Relaxed crystal structures

LiPbSb (F-43m), relaxed in r2SCAN:
{"group": "F-43m", "cell": {"a": 6.763}, "sites": [["Pb", "4b", 0.5, 0.5, 0.5], ["Sb", "4a", 0, 0, 0], ["Li", "4c", 0.25, 0.25, 0.25]]}

LiPbSb (P4/nmm), relaxed in r2SCAN:
{"group": "P4/nmm", "origin": 2, "cell": {"a": 4.71, "c": 7.02}, "sites": [["Li", "2a", 0.75, 0.25, 0], ["Sb", "2c", 0.25, 0.25, 0.2399], ["Pb", "2c", 0.25, 0.25, 0.6736]]}

LiTlSb (F-43m), relaxed in r2SCAN:
{"group": "F-43m", "cell": {"a": 6.655}, "sites": [["Tl", "4b", 0.5, 0.5, 0.5], ["Sb", "4a", 0, 0, 0], ["Li", "4c", 0.25, 0.25, 0.25]]}

LiPbSb (P42/mmc), relaxed in r2SCAN:
{"group": "P4_2/mmc", "cell": {"a": 4.785, "c": 6.745}, "sites": [["Sb", "2c", 0, 0.5, 0], ["Pb", "2d", 0, 0.5, 0.5], ["Li", "2e", 0, 0, 0.25]]}

MgInSb (F-43m), relaxed in r2SCAN:
{"group": "F-43m", "cell": {"a": 6.946}, "sites": [["In", "4b", 0.5, 0.5, 0.5], ["Sb", "4a", 0, 0, 0], ["Mg", "4c", 0.25, 0.25, 0.25]]}

LiSnSb (F-43m), relaxed in PBE:
{"group": "F-43m", "cell": {"a": 6.659}, "sites": [["Sn", "4b", 0.5, 0.5, 0.5], ["Sb", "4a", 0, 0, 0], ["Li", "4c", 0.25, 0.25, 0.25]]}
